Relaxed crystal structures

Na2Te2O5 (C2/c), relaxed in r2SCAN+rVV10:
{"group": "C2/c", "cell": {"a": 23.358, "b": 4.842, "c": 9.591, "beta": 102.37}, "sites": [["Na", "8f", 0.0508, 0.0209, 0.4103], ["Na", "8f", 0.17, 0.0022, 0.706], ["Te", "8f", 0.0603, 0.5005, 0.1757], ["Te", "8f", 0.19, 0.4162, 0.4552], ["O", "8f", 0.0464, 0.4651, 0.862], ["O", "8f", 0.0527, 0.1198, 0.1544], ["O", "8f", 0.1466, 0.5022, 0.2453], ["O", "8f", 0.1473, 0.0998, 0.46], ["O", "8f", 0.2475, 0.2554, 0.3641]]}

Li2Te2O5 (C2/c), relaxed in r2SCAN+rVV10:
{"group": "C2/c", "cell": {"a": 22.519, "b": 4.458, "c": 9.653, "beta": 104.96}, "sites": [["Li", "8f", 0.0534, 0.0595, 0.3788], ["Li", "8f", 0.1864, 0.057, 0.6895], ["Te", "8f", 0.0539, 0.5548, 0.1612], ["Te", "8f", 0.1867, 0.4469, 0.444], ["O", "8f", 0.05, 0.3835, 0.8544], ["O", "8f", 0.0426, 0.1408, 0.1633], ["O", "8f", 0.1457, 0.5421, 0.2373], ["O", "8f", 0.1405, 0.1245, 0.4751], ["O", "8f", 0.2417, 0.2253, 0.3596]]}

Ti5Te4 (I4/m), relaxed in r2SCAN+rVV10:
{"group": "I4/m", "cell": {"a": 10.187, "c": 3.785}, "sites": [["Ti", "2a", 0, 0, 0], ["Ti", "8h", 0.3158, 0.3835, 0], ["Te", "8h", 0.0625, 0.2783, 0]]}

ZrB6O9Te2 (P321), relaxed in r2SCAN+rVV10:
{"group": "P321", "cell": {"a": 4.31, "c": 15.75}, "sites": [["Zr", "1a", 0, 0, 0], ["Te", "2d", "1/3", "2/3", 0.1027], ["B", "2c", 0, 0, 0.3134], ["B", "2d", "1/3", "2/3", 0.6881], ["B", "2d", "1/3", "2/3", 0.4984], ["O", "3f", 0.3711, 0, 0.5], ["O", "6g", 0.9618, 0.6665, 0.3127]]}

B2O3 (Cmcm), no spin, relaxed in r2SCAN+rVV10:
{"group": "Cmcm", "cell": {"a": 7.565, "b": 4.359, "c": 5.758}, "sites": [["B", "8g", 0.3344, 0.816, 0.25], ["O", "4c", 0, 0.1948, 0.25], ["O", "8g", 0.1893, 0.6281, 0.25]]}

Sn2B2O3Te2 (P3), relaxed in r2SCAN+rVV10:
{"group": "P3", "cell": {"a": 4.334, "c": 12.253}, "sites": [["B", "1b", "1/3", "2/3", 0.0001], ["B", "1c", "2/3", "1/3", 0], ["O", "3d", 0.3753, 0, -0.0013], ["Te", "1a", 0, 0, 0.2743], ["Sn", "1b", "1/3", "2/3", 0.402], ["Te", "1c", "2/3", "1/3", 0.6027], ["Sn", "1a", 0, 0, 0.7345]]}

Sn2B2O3Te2 (P3), no spin, relaxed in r2SCAN+rVV10:
{"group": "P3", "cell": {"a": 4.327, "c": 12.631}, "sites": [["B", "1a", 0, 0, 0.0005], ["B", "1c", "2/3", "1/3", 0], ["O", "3d", 0.7065, 0.6664, -0.001], ["Te", "1a", 0, 0, 0.2766], ["Sn", "1b", "1/3", "2/3", 0.4001], ["Te", "1c", "2/3", "1/3", 0.5971], ["Sn", "1a", 0, 0, 0.7246]]}

Si4As2Te3 (P-3), relaxed in r2SCAN+rVV10:
{"group": "P-3", "cell": {"a": 7.197, "c": 24.003}, "sites": [["Si", "2c", 0, 0, 0.0483], ["Si", "6g", 0.499, -0.0004, 0.0485], ["As", "2d", "1/3", "2/3", 0.0946], ["As", "6g", 0.8347, 0.6668, 0.0941], ["Te", "6g", 0.3479, -0.0015, 0.2481], ["Si", "2d", "1/3", "2/3", 0.289], ["Si", "2d", "1/3", "2/3", 0.7121], ["Si", "2d", "1/3", "2/3", 0.3856], ["Si", "2d", "1/3", "2/3", 0.6152], ["Te", "6g", 0.6601, 0.0007, 0.4233]]}

Si16Sb6As32Te9 (P-3), relaxed in r2SCAN+rVV10:
{"group": "P-3", "cell": {"a": 7.298, "c": 36.044}, "sites": [["Te", "1a", 0, 0, 0], ["Te", "2d", "1/3", "2/3", 0], ["Sb", "6g", 0.6668, -0.0001, 0.0557], ["Te", "6g", 0.3315, 0.0001, 0.1035], ["As", "2c", 0, 0, 0.1988], ["As", "6g", 0.5048, 0.0001, 0.1998], ["As", "2d", "1/3", "2/3", 0.2372], ["As", "6g", 0.8301, 0.6688, 0.2369], ["As", "2d", "1/3", "2/3", 0.6726], ["As", "6g", 0.1669, 0.3334, 0.3274], ["Si", "2d", "1/3", "2/3", 0.3576], ["Si", "6g", 0.8332, 0.6666, 0.3576], ["Si", "2d", "1/3", "2/3", 0.4228], ["Si", "6g", 0.8332, 0.6666, 0.4228], ["As", "2d", "1/3", "2/3", 0.5471], ["As", "6g", 0.1667, 0.3333, 0.4529]]}

Si16Sb8As30Te9 (P-3), no spin, relaxed in r2SCAN+rVV10:
{"group": "P-3", "cell": {"a": 7.33, "c": 36.074}, "sites": [["Te", "1a", 0, 0, 0], ["Te", "2d", "1/3", "2/3", 0], ["Sb", "6g", 0.6672, -0.0001, 0.0553], ["Te", "6g", 0.3329, 0.0001, 0.103], ["Sb", "2c", 0, 0, 0.1942], ["As", "6g", 0.506, 0.0023, 0.2008], ["As", "2d", "1/3", "2/3", 0.2377], ["As", "6g", 0.8266, 0.6625, 0.2377], ["As", "2d", "1/3", "2/3", 0.672], ["As", "6g", 0.1669, 0.3334, 0.3279], ["Si", "2d", "1/3", "2/3", 0.3579], ["Si", "6g", 0.8332, 0.6668, 0.3579], ["Si", "2d", "1/3", "2/3", 0.4231], ["Si", "6g", 0.8333, 0.6668, 0.4231], ["As", "2d", "1/3", "2/3", 0.547], ["As", "6g", 0.1668, 0.3334, 0.4531]]}

Si16Sb2As36Te9 (P-3), no spin, relaxed in r2SCAN+rVV10:
{"group": "P-3", "cell": {"a": 7.264, "c": 35.293}, "sites": [["Te", "1a", 0, 0, 0], ["Te", "2d", "1/3", "2/3", 0], ["As", "6g", 0.6675, 0, 0.0504], ["Te", "6g", 0.3325, 0.0003, 0.094], ["Sb", "2c", 0, 0, 0.1852], ["As", "6g", 0.5071, 0.0023, 0.1927], ["As", "2d", "1/3", "2/3", 0.2306], ["As", "6g", 0.8262, 0.6641, 0.2305], ["As", "2d", "1/3", "2/3", 0.6766], ["As", "6g", 0.167, 0.3335, 0.3233], ["Si", "2d", "1/3", "2/3", 0.3543], ["Si", "6g", 0.8332, 0.6667, 0.3543], ["Si", "2d", "1/3", "2/3", 0.4209], ["Si", "6g", 0.8332, 0.6667, 0.4209], ["As", "2d", "1/3", "2/3", 0.5482], ["As", "6g", 0.1668, 0.3333, 0.4518]]}

Si16Sb8As30Te9 (P-3), relaxed in r2SCAN+rVV10:
{"group": "P-3", "cell": {"a": 7.33, "c": 36.076}, "sites": [["Te", "1a", 0, 0, 0], ["Te", "2d", "1/3", "2/3", 0], ["Sb", "6g", 0.6672, 0, 0.0553], ["Te", "6g", 0.333, 0.0002, 0.103], ["Sb", "2c", 0, 0, 0.1942], ["As", "6g", 0.506, 0.0023, 0.2007], ["As", "2d", "1/3", "2/3", 0.2377], ["As", "6g", 0.8266, 0.6625, 0.2377], ["As", "2d", "1/3", "2/3", 0.672], ["As", "6g", 0.1669, 0.3334, 0.3279], ["Si", "2d", "1/3", "2/3", 0.3579], ["Si", "6g", 0.8332, 0.6668, 0.3579], ["Si", "2d", "1/3", "2/3", 0.4231], ["Si", "6g", 0.8333, 0.6668, 0.4231], ["As", "2d", "1/3", "2/3", 0.547], ["As", "6g", 0.1668, 0.3334, 0.4531]]}
